Relaxed point defects in KTl2In3Te2Se4 (I4/mcm)

Each is one defect in a periodic cell, named by the atoms that it adds and removes. Nearby atoms may have rearranged, and its site needn't be the most stable one. Unless it was free, the lattice is the bulk crystal's, which may come from another functional.

Te in place of one K atom (In12K3Se16Te9Tl8, charge -3), relaxed in r2SCAN+rVV10:
48
Lattice="-8.2217 -8.2217 0 8.2217 -8.2217 0 4.1109 -4.1109 10.5261" pbc="T T T"
Te 1.486 -10.807 -0.001
Te 5.541 -9.807 0.027
Te -2.62 -9.745 0.026
Tl 3.976 -4.184 1.623
In -0.004 -12.38 1.833
Tl 3.97 -12.383 1.847
Tl -0.088 -8.266 1.78
In -4.145 -8.219 1.813
In -0.036 -4.228 1.777
In 4.062 -8.194 1.86
Tl 8.103 -8.165 2.237
Se 6.467 -11.154 3.144
Se 5.441 -6.491 3.257
Se -1.34 -10.87 3.522
Se -5.458 -9.664 3.52
Se -2.733 -6.832 3.529
Se 1.403 -13.728 3.585
Se 1.375 -5.183 3.716
Se 3.024 -9.569 3.789
In 4.081 -16.455 5.246
K -4.051 -12.265 5.235
In 8.15 -11.592 5.227
K 4.114 -12.384 5.269
In -0.011 -12.326 5.265
Te 7.815 -8.626 5.266
In 4.907 -8.299 5.27
K 0.259 -7.997 5.258
Se 6.918 -13.475 6.75
Se 3.101 -6.863 6.759
Se 2.74 -15.005 6.945
Se -1.456 -13.616 6.993
Se 1.41 -10.923 6.962
Se -2.651 -9.551 6.967
Se 9.939 -11.017 7.225
Se 5.351 -10.019 7.365
Tl 8.286 -8.353 8.293
In 4.075 -16.449 8.675
Tl 4.044 -12.404 8.704
In 8.266 -12.389 8.666
In 0.017 -12.321 8.688
In 4.03 -8.288 8.703
Tl -0.066 -8.238 8.742
Tl 4.059 -4.283 8.843
Te 2.618 -17.959 10.515
Te 6.649 -10.918 10.499
Te -1.555 -10.839 10.477
Te 2.487 -9.822 10.492
Te 5.561 -6.776 10.503

Te in place of one K atom (In12K3Se16Te9Tl8, charge +2, atomic moments summing to 0.6 μB), loosely relaxed in r2SCAN+rVV10:
48
Lattice="-8.2217 -8.2217 0 8.2217 -8.2217 0 4.1109 -4.1109 10.5261" pbc="T T T"
Tl 4.078 -12.356 1.706
In 0.042 -12.339 1.715
In -4.163 -8.248 1.724
Tl -0.002 -8.286 1.83
In 4.117 -8.217 1.794
In -0.023 -4.183 1.774
Tl 4.059 -4.237 2.212
Tl 8.222 -8.234 2.391
Se 1.489 -13.733 3.401
Se -1.394 -10.976 3.44
Se 6.708 -10.957 3.369
Se -5.483 -9.728 3.44
Se -2.73 -6.851 3.423
Se 2.726 -9.625 3.511
Se 5.505 -6.764 3.493
Se 1.37 -5.487 3.575
K 4.128 -12.35 5.147
In 0.115 -12.336 5.091
In -4.071 -8.329 5.104
In 8.094 -12.243 5.151
K -0.015 -8.19 5.227
In 4.099 -8.161 5.177
K -4.12 -12.305 5.514
Te -0.014 -16.372 6.554
Se 2.579 -15.162 6.761
Se -1.235 -13.852 6.836
Se 1.459 -10.922 6.816
Se 6.796 -13.695 6.888
Se 9.48 -10.766 6.857
Se -2.683 -9.61 6.909
Se 5.658 -9.467 6.911
Se 2.698 -6.797 6.895
In 4.052 -16.501 8.58
In 0.151 -12.321 8.573
Tl 4.153 -12.329 8.64
In 8.184 -12.325 8.618
Tl 0.04 -8.201 8.64
In 4.111 -8.124 8.638
Tl 4.108 -4.122 8.939
Tl 8.207 -8.21 9.606
Te 5.588 -14.928 10.348
Te -1.48 -10.864 10.331
Te 2.643 -9.765 10.389
Te 2.623 -18.039 10.451
Te 1.591 -13.842 10.452
Te 9.712 -13.815 10.453
Te 6.641 -10.846 10.46
Te 5.585 -6.642 10.509

Te in place of one K atom (In12K3Se16Te9Tl8, charge -2, atomic moments summing to 0.6 μB), relaxed in r2SCAN+rVV10:
48
Lattice="-8.2217 -8.2217 0 8.2217 -8.2217 0 4.1109 -4.1109 10.5261" pbc="T T T"
Te -2.631 -9.712 0.023
Te 5.625 -9.74 0.093
Te -1.612 -5.617 0.066
Tl 4.029 -4.127 1.524
In 0.009 -12.338 1.8
In -4.171 -8.211 1.826
Tl -0.105 -8.218 1.782
In 4.032 -8.134 1.838
In 0.014 -4.115 1.818
Tl 4.056 -12.233 1.883
Tl -0.09 -16.216 2.205
Se 5.359 -6.396 3.208
Se 1.458 -13.66 3.536
Se -1.348 -10.882 3.506
Se -5.519 -9.649 3.525
Se -2.72 -6.846 3.541
Se 1.429 -5.515 3.536
Se 6.802 -11.027 3.57
Se 3.052 -9.581 3.749
K -4.087 -12.266 5.193
In 0.015 -12.317 5.242
In -4.144 -8.251 5.242
K 0.235 -8.229 5.243
K 4.16 -12.41 5.304
Te 7.682 -8.273 5.258
In 4.793 -8.204 5.267
In 0.045 -4.14 5.275
Se 3.019 -6.855 6.788
Se 2.725 -15.021 6.933
Se 6.879 -13.828 6.949
Se -1.424 -13.634 6.968
Se 9.686 -11.055 7.036
Se 1.43 -10.928 6.96
Se -2.679 -9.598 6.967
Se 5.335 -10.016 7.304
Tl 8.231 -8.381 8.305
In 4.107 -16.419 8.66
Tl 3.989 -12.375 8.734
In 8.226 -12.437 8.715
In 0.006 -12.292 8.689
In 4.032 -8.297 8.7
Tl -0.025 -8.214 8.726
Tl 4.062 -4.185 8.805
Te 6.616 -10.91 10.447
Te 2.605 -17.929 10.477
Te 5.645 -14.918 10.515
Te -1.534 -10.79 10.489
Te 5.545 -6.714 10.467

Te in place of one Tl atom (In12K4Se16Te9Tl7, charge +1), relaxed in r2SCAN+rVV10:
48
Lattice="-8.2217 -8.2217 0 8.2217 -8.2217 0 4.1109 -4.1109 10.5261" pbc="T T T"
Te 1.577 -10.785 0.041
Te -5.618 -6.796 0.049
Te -1.414 -13.814 0.104
Te -2.562 -9.793 0.05
Te -1.563 -5.68 0.056
Te 5.575 -9.688 0.227
Te 1.393 -2.62 0.159
Te 8.154 -8.278 0.588
Tl -4.09 -12.332 1.659
In 0.142 -12.298 1.929
In -4.059 -8.285 1.899
Tl -0.028 -8.263 1.905
Tl 4.095 -12.405 1.976
In 3.938 -8.126 1.968
In -0.114 -4.225 1.969
Se 1.528 -13.667 3.647
Se 6.701 -11.024 3.624
Se -1.376 -10.926 3.553
Se -5.445 -9.679 3.584
Se -2.687 -6.82 3.572
Se 5.439 -6.78 3.589
Se 2.665 -9.627 3.675
Se 1.347 -5.565 3.654
K 8.221 -8.223 4.63
K 4.072 -4.133 4.926
In 8.163 -12.354 5.341
In 0.055 -12.272 5.298
In -4.075 -8.247 5.284
K 0.001 -8.198 5.308
In 4.11 -8.195 5.337
K 4.122 -12.311 5.405
Se -1.294 -13.827 6.928
Se 2.743 -15.058 6.982
Se 9.626 -10.883 6.96
Se -2.595 -9.557 7.023
Se 2.632 -6.808 7.015
Se 6.854 -13.734 7.134
Se 1.385 -10.894 7.078
Se 5.511 -9.551 7.099
Tl -3.97 -12.325 8.044
Tl 0.073 -16.454 8.389
In 4.194 -16.387 8.706
In 0.035 -12.441 8.701
In 8.302 -12.263 8.743
Tl 0.003 -8.238 8.734
In 3.986 -8.213 8.748
Tl 4.156 -12.312 8.787
Te 6.695 -10.759 10.511

Te in place of one In atom (In11K4Se16Te9Tl8, charge +1), loosely relaxed in r2SCAN+rVV10:
48
Lattice="-8.2217 -8.2217 0 8.2217 -8.2217 0 4.1109 -4.1109 10.5261" pbc="T T T"
Te -2.59 -9.748 0.046
Te 5.619 -9.729 0.038
Te -1.503 -5.63 0.003
Te 1.509 -2.581 0.01
Te 0.013 -12.367 1.823
Tl 4.164 -12.329 1.816
Tl 8.205 -8.291 1.828
In -4.139 -8.214 1.833
Tl 0.02 -8.145 1.809
Tl 4.018 -4.152 1.826
In 0.011 -4.118 1.837
In 4.088 -8.211 1.861
Se 6.804 -10.925 3.513
Se -2.699 -6.826 3.525
Se 5.52 -6.812 3.55
Se -1.406 -10.942 3.586
Se -5.509 -9.635 3.552
Se 2.709 -9.631 3.573
Se 1.398 -5.519 3.567
Se 1.437 -13.783 3.675
In -4.088 -8.23 5.242
K 4.166 -12.301 5.263
In 8.199 -12.323 5.258
K 8.195 -8.272 5.269
K 0.03 -8.171 5.269
In 4.134 -8.229 5.269
K 4.066 -4.138 5.267
In 0.006 -12.334 5.351
Se 2.701 -15.006 6.895
Se -1.399 -13.74 7.013
Se 6.823 -13.736 6.995
Se 1.42 -10.915 6.991
Se 9.629 -10.922 6.951
Se -2.683 -9.624 6.966
Se 5.531 -9.618 7.014
Se 2.72 -6.808 6.956
In 4.091 -16.428 8.622
Tl -0.017 -16.401 8.682
Tl -4.073 -12.362 8.671
In 0.033 -12.336 8.719
Tl 4.096 -12.306 8.667
In 8.258 -12.332 8.673
Tl 0.058 -8.229 8.684
In 4.105 -8.203 8.693
Te 2.53 -18.039 10.376
Te 5.677 -14.858 10.389
Te -1.522 -10.801 10.503
Te 6.722 -10.816 10.498

K in place of one Se atom (In12K5Se15Te8Tl8, charge +1), relaxed in r2SCAN+rVV10:
48
Lattice="-8.2217 -8.2217 0 8.2217 -8.2217 0 4.1109 -4.1109 10.5261" pbc="T T T"
Te 1.492 -10.854 0.027
Te 5.611 -9.736 0.145
Te 2.646 -6.724 0.146
Tl 4.276 -12.559 1.733
In -0.101 -12.476 1.784
In -4.193 -8.292 1.796
Tl 8.205 -8.226 1.82
Tl -0.197 -8.059 1.756
In 0.032 -4.105 1.834
Tl 4.089 -4.125 1.827
In 4.217 -8.138 2.116
Se 6.794 -10.957 3.539
Se -1.338 -10.889 3.498
K 1.973 -10.376 3.523
Se -5.561 -9.664 3.55
Se -2.759 -6.871 3.492
Se 5.819 -6.489 3.532
Se 1.443 -13.68 3.568
Se 1.36 -5.519 3.615
In 4.237 -8.06 5.015
K 0.04 -16.425 5.263
In -0.154 -12.455 5.263
K 4.28 -12.525 5.342
K -4.123 -12.275 5.268
In 8.215 -12.286 5.321
In -4.151 -8.27 5.251
K -0.219 -8.042 5.339
Se 1.373 -10.94 6.828
Se 5.505 -9.558 6.803
Se 2.695 -6.834 6.805
Se 2.714 -15.022 6.938
Se -1.437 -13.783 7.049
Se 9.62 -10.91 7.034
Se -2.698 -9.616 6.98
Se 6.845 -13.688 7.081
In 4.116 -8.191 8.542
In 0.059 -12.331 8.644
In 4.092 -16.435 8.665
Tl 4.203 -12.342 8.73
Tl 8.166 -8.285 8.699
Tl 0.007 -8.187 8.702
Tl 4.091 -4.16 8.69
In 8.267 -12.308 8.812
Te 2.57 -18.002 10.43
Te 1.527 -13.854 10.52
Te -1.499 -10.823 10.457
Te 2.639 -9.721 10.468
Te 5.599 -6.728 10.473

K in place of one Se atom (In12K5Se15Te8Tl8, charge +3), relaxed in r2SCAN+rVV10:
48
Lattice="-8.2217 -8.2217 0 8.2217 -8.2217 0 4.1109 -4.1109 10.5261" pbc="T T T"
Te -1.444 -13.844 0
Te 2.532 -6.729 0.018
Te 1.437 -2.656 0.002
Te 5.542 -9.811 0.123
Te -1.569 -5.707 0.062
In 4.876 -7.396 1.297
Tl 0.16 -16.571 1.831
Tl 4.178 -12.644 1.787
In 0.015 -12.355 1.845
Tl -4.259 -12.162 1.841
In -4.158 -8.259 1.789
Tl -0.233 -8.151 1.805
In -0.023 -4.158 1.899
K 2.733 -9.683 3.278
Se -1.338 -10.849 3.497
Se -5.537 -9.648 3.529
Se -2.729 -6.855 3.488
Se 1.482 -13.651 3.583
Se 6.75 -10.958 3.566
Se 5.738 -6.556 3.558
Se 1.37 -5.568 3.629
In -0.073 -12.352 5.223
In -4.119 -8.244 5.234
K 0.157 -16.517 5.254
K 4.219 -12.51 5.347
In 8.16 -12.357 5.303
K -4.214 -12.158 5.27
K -0.195 -8.129 5.351
In 4.924 -7.397 5.813
Se 2.678 -15.032 6.913
Se -1.47 -13.765 6.926
Se 1.353 -10.965 6.919
Se 2.696 -6.838 6.948
Se 6.745 -13.807 6.995
Se -2.736 -9.649 6.981
Se 5.515 -9.593 6.996
Se 9.541 -10.995 7.062
In 4.121 -16.372 8.597
In 8.125 -12.467 8.716
In 0.026 -12.374 8.691
Tl 4.032 -12.437 8.72
Tl 8.133 -8.395 8.711
Tl -0.105 -8.332 8.715
In 3.981 -8.312 8.745
Tl 3.945 -4.232 8.709
Te 5.604 -14.948 10.509
Te 1.494 -13.913 10.524
Te -1.556 -10.872 10.454

K in place of one Se atom (In12K5Se15Te8Tl8, charge -1), relaxed in r2SCAN+rVV10:
48
Lattice="-8.2217 -8.2217 0 8.2217 -8.2217 0 4.1109 -4.1109 10.5261" pbc="T T T"
Te 1.512 -10.827 0.023
Te -2.539 -9.669 0.018
Te -1.438 -5.582 0.003
Te 1.519 -2.508 0.046
Te 5.621 -9.698 0.064
Tl 4.29 -12.496 1.684
Tl 0.047 -8.093 1.695
In -0.095 -12.477 1.751
In -4.214 -8.281 1.796
Tl 4.183 -4.289 1.833
Tl 7.91 -8.14 1.863
In 0.078 -4.065 1.861
In 3.706 -8.225 2.049
Se -1.378 -10.936 3.491
Se -2.749 -6.874 3.487
Se 5.565 -6.707 3.501
Se 1.366 -13.756 3.571
Se 6.792 -10.961 3.559
K 1.92 -10.536 3.569
Se -5.559 -9.67 3.551
Se 1.392 -5.518 3.618
In 4.117 -8.572 5.106
In -4.143 -8.281 5.234
In -0.2 -12.493 5.266
K 4.312 -12.504 5.322
In 8.252 -12.275 5.309
K 8.187 -8.221 5.262
K -0.176 -8.045 5.307
K 4.105 -4.166 5.272
Se 1.347 -10.96 6.8
Se 2.736 -15.002 6.893
Se 2.755 -6.804 6.927
Se 9.681 -10.887 6.974
Se -2.68 -9.601 6.954
Se -1.45 -13.774 7.092
Se 6.885 -13.679 7.054
Se 5.707 -9.586 7.162
In 4.127 -16.396 8.639
In 4.188 -8.109 8.635
Tl -0.034 -16.373 8.691
In 0.063 -12.291 8.673
Tl 4.316 -12.142 8.677
Tl 0.272 -8.017 8.654
Tl 4.007 -4.248 8.712
In 8.304 -12.248 8.777
Te 2.56 -17.971 10.399
Te 6.713 -10.622 10.364
Te -1.487 -10.772 10.472

K in place of one Se atom (In12K5Se15Te8Tl8, charge -3), relaxed in r2SCAN+rVV10:
48
Lattice="-8.2217 -8.2217 0 8.2217 -8.2217 0 4.1109 -4.1109 10.5261" pbc="T T T"
Te 1.485 -2.483 0.023
Te -2.548 -9.678 0.061
Te 5.569 -9.68 0.065
In 0.082 -12.759 1.746
Tl 4.289 -12.597 1.733
Tl 0.063 -8.13 1.706
Tl -3.859 -12.574 1.816
In -4.24 -8.277 1.823
Tl 7.772 -8.027 1.814
In 0.067 -4.069 1.808
In 3.618 -8.161 2.037
K 1.926 -10.642 3.42
Se 6.745 -10.961 3.476
Se -2.732 -6.882 3.509
Se 1.393 -5.538 3.53
Se -1.313 -10.924 3.584
Se -5.561 -9.665 3.58
Se 5.523 -6.744 3.573
Se 1.605 -13.85 3.977
In 4.032 -8.627 5.099
K -4.068 -12.361 5.241
K 8.173 -8.21 5.241
In -0.012 -4.094 5.223
In -0.118 -12.454 5.31
In -4.147 -8.271 5.277
K -0.155 -8.095 5.345
K 4.314 -12.463 5.382
Se 9.671 -10.877 6.794
Se 2.759 -14.997 6.947
Se 1.381 -10.902 6.89
Se 2.736 -6.79 6.881
Se -2.693 -9.594 6.991
Se -1.445 -13.723 7.12
Se 6.908 -13.643 7.064
Se 5.69 -9.563 7.136
In 4.157 -8.088 8.603
In 4.099 -16.392 8.742
Tl 0.001 -16.324 8.66
In 0.075 -12.265 8.708
Tl 4.345 -12.246 8.706
In 8.383 -12.121 8.738
Tl 0.089 -7.956 8.718
Tl 3.976 -4.178 8.686
Te 2.361 -18.101 10.208
Te 6.697 -10.557 10.323
Te 5.729 -14.805 10.418
Te -1.534 -10.764 10.487
Te 2.66 -9.692 10.488

K in place of one Se atom (In12K5Se15Te8Tl8, charge +2, atomic moments summing to 0.6 μB), relaxed in r2SCAN+rVV10:
48
Lattice="-8.2217 -8.2217 0 8.2217 -8.2217 0 4.1109 -4.1109 10.5261" pbc="T T T"
Te 5.554 -9.852 0.048
Te -2.617 -9.822 0.011
Te 1.433 -2.681 0.035
Te 1.527 -10.812 0.066
Te 2.522 -6.788 0.051
Te -1.588 -5.743 0.11
In 5.045 -7.332 1.172
Tl 4.1 -12.622 1.764
In -0.021 -12.388 1.83
In -4.159 -8.273 1.785
Tl -0.252 -8.277 1.786
Tl 0.144 -16.537 1.858
In -0.036 -4.186 1.919
Tl 3.986 -4.019 1.878
K 3.053 -9.302 3.104
Se -1.404 -10.927 3.509
Se -5.545 -9.651 3.532
Se -2.731 -6.848 3.467
Se 1.409 -13.726 3.576
Se 6.753 -10.947 3.568
Se 5.636 -6.664 3.604
Se 1.377 -5.566 3.654
In -0.088 -12.383 5.236
In -4.117 -8.222 5.214
K 0.122 -16.512 5.296
K 4.167 -12.46 5.286
In 8.155 -12.346 5.306
K -4.206 -12.162 5.316
K -0.168 -8.155 5.297
In 4.903 -7.38 5.924
Se 2.693 -14.978 6.855
Se 1.353 -10.954 6.892
Se -2.701 -9.607 6.936
Se -1.451 -13.769 6.998
Se 6.716 -13.809 6.968
Se 5.471 -9.642 7.049
Se 9.523 -11 7.075
Se 2.647 -6.851 7.06
In 4.178 -16.285 8.561
In 8.095 -12.486 8.716
In 0.052 -12.351 8.702
Tl 4.087 -12.416 8.69
Tl 8.066 -8.425 8.75
Tl -0.098 -8.293 8.672
Tl 3.94 -4.275 8.748
In 3.958 -8.356 8.803
Te 2.694 -17.897 10.376
Te -1.559 -10.866 10.477

K in place of one Te atom (In12K5Se16Te7Tl8, charge +1), relaxed in r2SCAN+rVV10:
48
Lattice="-8.2217 -8.2217 0 8.2217 -8.2217 0 4.1109 -4.1109 10.5261" pbc="T T T"
Te 5.532 -9.802 0.045
Te -2.588 -9.701 0.036
Te -1.482 -5.587 0.01
Te 1.554 -2.562 0.015
In -0.01 -12.354 1.484
Tl -0.03 -16.398 1.842
Tl -4.088 -12.351 1.832
Tl 4.234 -12.492 1.887
In -4.17 -8.237 1.891
In 4.135 -8.141 1.885
Tl -0.166 -8.03 1.925
In 0.061 -4.057 1.863
Se -1.402 -10.959 3.336
Se 1.33 -13.744 3.369
Se 6.753 -10.966 3.527
Se 2.682 -9.645 3.496
Se -5.512 -9.628 3.645
Se -2.747 -6.845 3.622
Se 5.512 -6.824 3.63
Se 1.357 -5.546 3.589
In -0.053 -12.361 5.089
K 0.011 -16.424 5.259
K 4.063 -12.414 5.265
K -4.105 -12.335 5.263
In 8.155 -12.348 5.272
In 4.082 -8.299 5.263
K -0.05 -8.247 5.271
In 4.105 -16.486 5.41
Se -1.396 -13.739 6.892
Se 1.374 -10.964 6.86
Se 9.649 -10.892 6.856
Se 5.5 -9.667 7.012
Se 2.7 -6.847 6.958
Se 6.842 -13.713 7.08
Se 2.756 -15.095 7.166
Se -2.694 -9.595 7.177
In 0.009 -12.381 8.62
Tl 3.923 -12.096 8.616
Tl 0.255 -8.375 8.605
Tl 0.055 -16.428 8.686
Tl -4.083 -12.349 8.701
In 8.369 -12.212 8.665
In 4.176 -8.155 8.688
In 4.018 -16.575 8.99
K 6.208 -14.279 10.378
Te 2.327 -18.256 10.51
Te 6.649 -10.872 10.5
Te -1.478 -10.827 10.474

K in place of one Te atom (In12K5Se16Te7Tl8, charge +3), loosely relaxed in r2SCAN+rVV10:
48
Lattice="-8.2217 -8.2217 0 8.2217 -8.2217 0 4.1109 -4.1109 10.5261" pbc="T T T"
K 1.54 -10.752 0.009
Te 5.528 -9.803 0.044
Te -2.504 -9.725 0.031
Tl 8.347 -8.381 1.827
In -4.094 -8.156 1.778
In 4.121 -8.164 1.843
In 0.056 -4.066 1.843
Tl 3.956 -4.004 1.834
Tl 4.266 -12.436 1.897
Tl -0.095 -7.983 1.9
In -0.756 -13.134 2.399
Se -1.381 -10.927 3.536
Se 6.822 -10.892 3.512
Se -5.449 -9.562 3.521
Se -2.635 -6.722 3.467
Se 5.551 -6.741 3.523
Se 1.395 -13.769 3.627
Se 2.761 -9.584 3.558
Se 1.44 -5.47 3.571
In 8.216 -12.291 5.231
In -4.001 -8.124 5.175
K 0.063 -8.147 5.247
K 0.042 -16.403 5.271
K -4.048 -12.266 5.261
K 4.168 -12.292 5.263
In 0.088 -12.221 5.329
In 4.149 -8.239 5.298
Se 2.723 -15.033 6.913
Se -2.677 -9.588 6.945
Se 2.766 -6.771 6.949
Se -1.33 -13.665 7.004
Se 6.879 -13.676 6.986
Se 9.7 -10.872 6.99
Se 1.497 -10.836 7.015
Se 5.564 -9.608 7.02
In 3.358 -17.195 8.124
Tl 4.015 -12.123 8.623
Tl 0.241 -8.288 8.597
Tl -0.116 -16.303 8.706
In 0.08 -12.291 8.724
In 8.296 -12.303 8.691
In 4.155 -8.16 8.684
Tl 4.257 -4.269 8.688
Te 2.475 -18.115 10.514
Te 6.65 -10.902 10.492
Te -1.508 -10.72 10.472
Te 2.631 -9.687 10.524
Te 5.673 -6.666 10.525

K in place of one Te atom (In12K5Se16Te7Tl8, charge -1), relaxed in r2SCAN+rVV10:
48
Lattice="-8.2217 -8.2217 0 8.2217 -8.2217 0 4.1109 -4.1109 10.5261" pbc="T T T"
Te -2.582 -9.728 0.04
Te 1.54 -2.574 0.027
Te 5.606 -9.727 0.054
In 0.44 -12.187 1.71
Tl -0.057 -16.177 1.835
Tl -3.829 -12.387 1.803
In -4.219 -8.274 1.847
In 0.052 -4.08 1.848
Tl 4.037 -12.512 1.875
Tl -0.222 -8.121 1.924
In 4.202 -8.064 1.886
Se -1.417 -10.987 3.51
Se 6.718 -11.018 3.521
Se -5.558 -9.703 3.54
Se 2.708 -9.613 3.473
Se -2.777 -6.876 3.542
Se 1.307 -5.607 3.586
Se 1.414 -13.913 3.715
Se 5.522 -6.812 3.703
In -0.08 -12.423 5.192
K 8.148 -8.291 5.249
K 4.11 -4.115 5.237
In 4.026 -16.539 5.322
K 4.06 -12.415 5.261
In 8.125 -12.39 5.26
K -0.118 -8.323 5.285
In 4.055 -8.311 5.297
Se 2.582 -15.033 6.84
Se 9.646 -10.904 6.805
Se -1.461 -13.779 6.99
Se 1.351 -10.971 6.954
Se -2.742 -9.684 6.968
Se 5.471 -9.69 7.027
Se 2.66 -6.869 6.973
Se 6.85 -13.702 7.122
Tl 0.319 -16.461 8.648
Tl 3.884 -12.298 8.622
Tl 0.093 -8.398 8.646
In -0.034 -12.416 8.661
In 8.406 -12.171 8.677
Tl -4.14 -12.085 8.668
In 4.167 -8.152 8.705
In 4.332 -16.057 8.801
Te 2.613 -17.969 10.495
K 6.318 -14.125 10.522
Te -1.518 -10.817 10.468
Te 6.729 -10.777 10.501
Te 2.61 -9.711 10.524

K in place of one Te atom (In12K5Se16Te7Tl8, charge +2, atomic moments summing to 0.5 μB), loosely relaxed in r2SCAN+rVV10:
48
Lattice="-8.2217 -8.2217 0 8.2217 -8.2217 0 4.1109 -4.1109 10.5261" pbc="T T T"
Te 2.587 -6.757 0.002
Te -1.462 -5.58 0.037
Te 1.577 -2.543 0.044
Te 5.558 -9.771 0.078
Te -2.51 -9.712 0.05
Te -1.477 -13.821 0.191
In -4.095 -8.156 1.819
Tl 0.044 -16.364 1.923
Tl 4.088 -12.355 1.877
Tl -4.017 -12.279 1.929
In 0.197 -12.181 1.914
Tl -0.027 -8.166 1.901
In 4.093 -8.196 1.916
In 0.088 -4.07 1.859
Se 6.812 -10.895 3.497
Se -2.64 -6.723 3.5
Se -1.404 -10.906 3.603
Se -5.451 -9.564 3.559
Se 2.701 -9.638 3.602
Se 5.527 -6.816 3.604
Se 1.446 -5.497 3.586
Se 1.406 -13.768 3.662
In -4.007 -8.125 5.206
In -0.036 -4.091 5.179
K -0.001 -16.417 5.331
K -4.055 -12.323 5.331
In -0.038 -12.35 5.297
K 4.126 -12.331 5.285
K 0.005 -8.195 5.284
In 4.128 -8.244 5.298
Se 2.682 -15.086 6.955
Se 6.888 -13.652 6.957
Se 9.666 -10.962 6.986
Se 1.423 -10.914 6.983
Se -2.764 -9.595 7.032
Se 2.741 -6.794 6.996
Se -1.398 -13.73 7.064
Se 5.548 -9.621 7.051
In 3.116 -17.376 8.087
Tl 0.384 -8.357 8.644
In 0.054 -12.328 8.729
In 8.274 -12.327 8.743
Tl 3.98 -11.984 8.669
In 4.179 -8.142 8.719
Tl 8.06 -8.115 8.823
Tl 4.196 -4.266 8.821
K 5.408 -15.167 9.294
Te -1.5 -10.745 10.484

K in place of one In atom (In11K5Se16Te8Tl8, charge -2), relaxed in r2SCAN+rVV10:
48
Lattice="-8.2217 -8.2217 0 8.2217 -8.2217 0 4.1109 -4.1109 10.5261" pbc="T T T"
Te 5.619 -9.728 0.042
Te -1.485 -5.596 0.072
Te 1.492 -2.62 0.093
Tl 0.064 -16.326 1.807
Tl 3.962 -12.395 1.797
Tl -4.001 -12.273 1.809
Tl -0.08 -8.349 1.799
In -4.142 -8.203 1.803
In 4.088 -8.206 1.842
In 0.007 -12.333 1.855
In 0.004 -4.126 1.923
Se 1.559 -13.895 3.226
Se -1.56 -10.764 3.195
Se -5.513 -9.633 3.545
Se -2.705 -6.822 3.527
Se 6.795 -10.919 3.598
Se 2.71 -9.622 3.583
Se 5.513 -6.816 3.565
Se 1.404 -5.537 3.648
K -0.012 -12.33 5.246
In -4.088 -8.236 5.236
K 0.009 -16.407 5.256
K -4.082 -12.329 5.259
K 4.079 -12.339 5.256
In 8.205 -12.321 5.293
K 0.001 -8.255 5.26
In 4.134 -8.229 5.287
Se 2.722 -15.037 6.915
Se 6.82 -13.737 6.987
Se 9.627 -10.92 6.971
Se -2.691 -9.631 6.97
Se 5.528 -9.615 7.021
Se 2.722 -6.803 6.964
Se -1.58 -13.923 7.276
Se 1.582 -10.743 7.26
In 0.004 -12.329 8.577
Tl -0.076 -16.352 8.707
In 4.106 -16.436 8.679
In 8.244 -12.341 8.697
Tl 4.015 -12.245 8.705
Tl 0.121 -8.302 8.703
In 4.106 -8.198 8.727
Tl 4.2 -4.221 8.707
Te -1.497 -10.83 10.429
Te 2.609 -17.953 10.5
Te 5.615 -14.924 10.493
Te 1.471 -13.811 10.473
Te 6.715 -10.819 10.501

Tl in place of one Se atom (In12K4Se15Te8Tl9, charge +1), relaxed in r2SCAN+rVV10:
48
Lattice="-8.2217 -8.2217 0 8.2217 -8.2217 0 4.1109 -4.1109 10.5261" pbc="T T T"
Te -1.463 -13.815 0.035
Te 1.487 -10.835 0.005
Te -1.513 -5.617 0.041
Te -2.611 -9.738 0.069
Te 5.635 -9.711 0.054
Te 1.501 -2.565 0.088
In 4.797 -7.368 1.391
Tl 4.16 -12.508 1.76
In -4.212 -8.226 1.837
Tl -0.273 -8.152 1.766
Tl 0.068 -16.481 1.94
In 0.026 -12.346 1.895
Tl -4.21 -12.135 1.917
In 0.013 -4.139 1.891
Tl 2.719 -9.284 2.662
Se -2.739 -6.855 3.522
Se 1.418 -13.724 3.628
Se 6.784 -10.955 3.558
Se -1.371 -10.921 3.572
Se -5.554 -9.667 3.572
Se 1.389 -5.596 3.594
Se 5.433 -6.939 3.793
K 4.144 -12.409 5.27
In -0.022 -12.349 5.33
In -4.109 -8.286 5.257
K -0.081 -8.204 5.298
K 4.118 -4.265 5.321
In -0.021 -4.141 5.266
In 3.844 -8.693 5.365
K 8.138 -8.268 5.35
Se 2.708 -15.042 6.908
Se 6.792 -13.787 6.972
Se 9.628 -10.973 6.958
Se 1.427 -10.911 6.984
Se -2.696 -9.667 6.978
Se 2.687 -6.846 7.041
Se -1.389 -13.74 7.055
Se 5.589 -9.687 7.219
In 4.155 -16.392 8.61
In 8.223 -12.398 8.647
Tl 0.032 -16.449 8.731
In 0.036 -12.307 8.713
Tl 4.134 -12.329 8.672
Tl 0.123 -8.159 8.661
In 4.135 -8.164 8.729
Tl 4.056 -4.141 8.732
Te 6.704 -10.73 10.37
Te -1.522 -10.784 10.507
